Relaxed surfaces of Cu2Si2O5 (C2)

Miller indices refer to the conventional cell with roughly a = 15.7 Å, b = 4.8 Å, c = 6.7 Å, beta = 92.8°. A slab's termination, or an adsorbate's site, needn't be the most stable one. Unless it was free, the lattice is the bulk crystal's, which may come from another functional.

A (100) slab (8 Cu, 20 O and 8 Si atoms), relaxed in r2SCAN+rVV10+U:
36
Lattice="4.7867 0 0 0 6.6854 0 0 0 29.0881" pbc="T T F"
O 1.13 4.556 7.78
Cu 0.038 3.05 7.898
Cu 2.422 3.255 7.937
O 3.524 1.774 8.059
O 3.961 5.962 8.841
O 1.567 0.267 8.916
Si 0.736 5.563 8.975
Si 3.13 0.639 9.121
O 0.992 4.849 10.416
O 3.384 1.11 10.662
Si 0.744 5.3 11.955
Si 3.135 0.394 12.103
O 3.967 5.68 12.164
O 1.575 6.665 12.263
O 1.189 4.105 12.932
O 3.533 1.368 13.315
Cu 0.014 2.714 13.277
Cu 2.393 4.236 14.343
Cu 2.393 1.717 14.745
Cu 0.014 3.239 15.811
O 3.533 4.585 15.773
O 1.189 1.847 16.156
O 1.575 5.973 16.825
O 3.967 0.273 16.925
Si 3.135 5.559 16.985
Si 0.744 0.653 17.133
O 3.384 4.843 18.426
O 0.992 1.103 18.673
Si 3.13 5.313 19.967
Si 0.736 0.389 20.113
O 1.567 5.686 20.172
O 3.961 6.676 20.248
O 3.524 4.179 21.029
Cu 2.422 2.698 21.151
Cu 0.038 2.903 21.19
O 1.13 1.397 21.309

A (001) slab (8 Cu, 20 O and 8 Si atoms), relaxed in r2SCAN+rVV10+U:
36
Lattice="4.7867 0 0 2.3933 7.8482 0 0 0 26.7609" pbc="T T F"
O 3.436 1.797 7.741
Cu 2.312 0.303 7.827
Cu 4.696 0.445 7.852
O 3.437 6.83 7.993
O 3.519 4.301 8.611
Si 3.143 2.776 8.99
Si 3.176 5.777 9.179
O 1.574 2.684 9.391
O 6.419 5.874 9.659
O 3.975 2.347 10.329
O 4.026 6.059 10.541
Si 5.505 2.664 10.771
Si 5.533 5.668 11.003
O 5.599 4.117 11.475
O 1.224 1.517 11.775
Cu 0.071 0.102 12.158
O 6.006 6.576 12.239
Cu 2.469 1.735 13.137
Cu 4.862 7.05 13.624
O 3.613 2.208 14.522
Cu 4.858 0.834 14.603
O 3.618 7.267 14.986
O 3.205 4.667 15.286
Si 3.14 3.116 15.758
Si 3.112 6.121 15.99
O 1.633 2.725 16.22
O 6.368 6.437 16.432
O 4.025 2.911 17.102
O 3.968 6.1 17.37
Si 5.569 3.008 17.581
Si 5.536 6.008 17.771
O 5.912 4.483 18.15
O 1.044 1.954 18.768
Cu 4.696 0.491 18.908
Cu 2.312 0.633 18.934
O 5.829 6.988 19.02

A (111) slab (12 Cu, 30 O and 12 Si atoms), relaxed in r2SCAN+rVV10+U with the first 18 atoms held:
54
Lattice="8.205 0 0 -1.0977 8.1488 0 0 0 25.1298" pbc="T T F"
O 2.207 6.875 10.822
Cu 3.381 3.908 11.367
O 6.306 7.965 11.585
Si 6.943 6.477 11.794
O 2.454 0.803 12.1
O 5.819 1.873 12.097
Si 1.597 7.347 12.249
Cu 5.733 3.717 12.376
O 0.176 6.617 12.536
Si 7.106 1.049 12.597
O 0.183 2.042 12.685
O 5.972 5.539 12.666
O 2.467 3.354 12.889
Si 1.76 1.92 13.052
Cu 4.27 6.155 13.145
O 2.63 7 13.431
O 6.861 0.357 14.052
Cu 3.463 4.063 14.308
O 2.978 3.777 7.491
O -0.603 5.632 7.944
Cu 3.546 2.215 8.228
O 2.442 6.338 8.237
O 6.006 7.837 8.514
Si 2.671 4.782 8.666
Si -0.904 7.027 8.755
Cu 6.982 1.474 8.932
O 4.001 0.658 9.1
O 0.447 7.845 9.073
Si -0.294 4.614 9.184
O 7.065 3.293 9.336
Si 2.035 7.482 9.291
Cu 5.237 3.682 9.533
O 1.248 4.386 9.481
O 3.817 4.836 9.839
O 7.245 5.913 10.243
Cu 4.876 1.434 10.546
O 1.872 1.366 14.591
Cu 2.172 6.288 15.082
O 6.237 2.486 15.426
Si 6.589 0.889 15.573
O 4.624 4.563 15.68
Cu 4.49 6.384 15.992
Si 1.269 1.551 16.08
O 1.028 3.179 16.206
O 5.489 0.025 16.32
O 8.067 0.813 16.299
Si 5.708 3.639 16.461
Si 0.384 4.553 16.524
O 7.043 4.704 16.631
O 1.412 5.7 16.77
Cu 1.489 7.508 17.156
O 2.287 1.16 17.256
Cu 3.877 2.042 17.622
O 5.337 3.105 17.894

A (11-1) slab (12 Cu, 30 O and 12 Si atoms), relaxed in r2SCAN+rVV10+U with the first 18 atoms held:
54
Lattice="8.205 0 0 1.6948 8.0458 0 0 0 25.2892" pbc="T T F"
O 7.854 4.38 10.87
Si 7.609 2.773 10.991
O 9.042 6.711 11.403
O 0.691 2.01 11.579
O 6.328 2.497 11.948
Si 4.751 2.883 11.967
O 4.602 4.509 11.985
Si 8.071 5.559 11.964
Cu 2.539 6.935 12.151
O 6.633 6.201 12.362
Si 5.212 5.67 12.94
O 4.179 6.897 13.042
Cu 3.13 0.595 13.214
O 4.043 2.215 13.246
O 8.708 4.828 13.276
Cu 0.777 1.605 13.4
Cu 3.047 3.282 14.419
O 5.453 4.952 14.383
O 6.716 2.301 7.103
O 7.714 4.796 7.84
O 8.099 0.087 8.116
O 3.384 2.128 8.15
Si 6.759 3.608 8.105
Si 6.918 1.105 8.198
Si 3.854 0.607 8.488
O 5.463 0.472 8.594
O 5.27 3.991 8.59
Cu 1.192 4.834 8.562
Si 3.876 3.353 9.14
O 2.87 4.579 9.299
O 7.235 2.404 9.388
Cu 3.69 6.27 9.589
O 4.723 7.85 9.586
Cu 9.592 7.218 9.721
O 4.12 2.491 10.51
Cu 1.815 0.729 10.755
O 9.199 6.859 14.846
Si 8.997 5.243 14.854
O 0.503 1.136 15.213
O 2.125 4.539 15.402
O 6.295 7.023 15.637
Cu 2.323 1.284 15.696
O 7.703 4.823 15.752
Si 6.187 5.418 15.767
O 4.172 1.493 15.994
Si 9.601 7.975 15.987
Cu 4.657 3.164 16.563
Si 4.901 0.199 16.704
O 6.526 0.437 16.689
Cu 3.387 5.607 16.655
O 5.223 4.88 16.942
O 2.39 7.274 17.071
Cu 4.101 7.709 17.678
O 5.878 7.929 18.092
